Relaxed surfaces of YCrO3 (Pnma)

Miller indices refer to the conventional cell with roughly a = 5.5 Å, b = 7.5 Å, c = 5.2 Å. A slab's termination, or an adsorbate's site, needn't be the most stable one. Unless it was free, the lattice is the bulk crystal's, which may come from another functional.

A (121) slab with O2H added as an adsorbate (12 Cr, 1 H, 38 O and 12 Y atoms, net moment 1 μB), relaxed in r2SCAN+U with the first 19 atoms held:
63
Lattice="7.6243 0 0 -0.4045 10.7207 0 0 0 22.9639" pbc="T T F"
O 5.51 3.11 6.615
O 1.381 10.268 6.587
O 1.657 4.821 6.656
O 5.697 8.456 6.677
O 3.732 6.527 7.021
Y 7.393 4.079 7.449
Y 3.718 4.181 7.365
Cr 2.035 1.093 7.546
O 3.988 0.779 7.585
Cr 5.8 1.474 7.583
O 0.147 1.858 7.604
Cr 1.895 6.485 7.583
Cr 5.533 6.829 7.621
Y -0.059 9.147 7.71
Y 3.843 9.29 7.652
O -0.095 6.65 7.914
O 2.016 8.288 8.507
O 5.363 5.058 8.62
O 5.936 10.465 8.589
O 2.562 2.81 8.687
O 5.004 7.832 9.125
O 1.765 0.25 9.227
O 2.265 5.624 9.224
O 5.563 2.246 9.297
O 0.086 3.945 9.66
Y 0.028 1.501 9.952
Y 3.645 1.41 10.17
Cr 1.996 3.952 10.226
Cr 5.799 3.964 10.205
O -0.105 8.745 10.194
Cr 1.801 9.332 10.221
Cr 5.614 9.329 10.233
Y 0.327 6.533 10.299
O 3.708 9.915 10.259
Y 3.98 6.437 10.493
O 3.901 3.985 10.78
O 6.057 5.675 11.151
O 2.228 7.681 11.221
O 6.638 0.105 11.33
O 1.728 2.297 11.261
O 6.198 2.886 11.82
O 1.443 5.12 11.758
O 5.269 8.184 11.864
O 1.587 10.402 11.91
O 4.081 1.297 12.556
Cr 6.078 1.106 12.82
O 3.851 6.047 12.829
Y -0.201 9.382 12.834
Y 3.665 9.551 12.764
Cr 5.819 6.472 12.852
Cr 1.971 6.792 12.879
O 0.017 7.155 12.86
Cr 2.091 1.4 13.038
Y 0.237 3.762 13.018
Y 4.267 3.836 12.961
O 0.216 1.52 13.383
O 2.333 3.058 13.736
O 6.104 4.823 13.816
O 5.583 10.194 13.756
O 2.248 8.298 13.881
O 2.004 0.309 14.513
H 2.532 9.484 14.994
O 2.825 10.446 14.972

A (121) slab (12 Cr, 36 O and 12 Y atoms), relaxed in r2SCAN+U with the first 19 atoms held:
60
Lattice="7.6243 0 0 -0.4045 10.7207 0 0 0 22.9639" pbc="T T F"
O 5.51 3.11 6.615
O 1.381 10.268 6.587
O 1.657 4.821 6.656
O 5.697 8.456 6.677
O 3.732 6.527 7.021
Y 7.393 4.079 7.449
Y 3.718 4.181 7.365
Cr 2.035 1.093 7.546
O 3.988 0.779 7.585
Cr 5.8 1.474 7.583
O 0.147 1.858 7.604
Cr 1.895 6.485 7.583
Cr 5.533 6.829 7.621
Y -0.059 9.147 7.71
Y 3.843 9.29 7.652
O -0.095 6.65 7.914
O 2.016 8.288 8.507
O 5.363 5.058 8.62
O 5.936 10.465 8.589
O 2.568 2.811 8.682
O 4.999 7.829 9.123
O 1.764 0.25 9.233
O 2.275 5.624 9.223
O 5.572 2.255 9.291
O 0.095 3.953 9.65
Y 0.017 1.503 9.947
Y 3.673 1.409 10.136
Cr 2.002 3.963 10.223
Cr 5.815 3.966 10.222
O -0.108 8.742 10.206
Cr 1.799 9.325 10.227
Cr 5.609 9.326 10.222
O 3.704 9.909 10.245
Y 0.336 6.522 10.311
Y 3.987 6.426 10.499
O 3.91 3.974 10.794
O 1.731 2.301 11.222
O 6.059 5.677 11.152
O 2.239 7.677 11.219
O 6.623 0.103 11.321
O 6.265 2.873 11.823
O 1.435 5.115 11.762
O 5.291 8.186 11.859
O 1.579 10.355 11.953
O 4.096 1.282 12.531
Y 3.658 9.501 12.741
Cr 6.092 1.104 12.824
O 3.861 6.065 12.835
Y -0.261 9.357 12.785
Cr 2.106 1.443 12.865
Cr 5.831 6.452 12.864
Cr 1.976 6.83 12.906
O 0.019 7.152 12.871
Y 4.234 3.848 12.996
Y 0.285 3.748 13.082
O 0.268 1.408 13.423
O 2.346 3.108 13.789
O 6.117 4.817 13.83
O 5.524 10.199 13.77
O 2.255 8.358 13.876
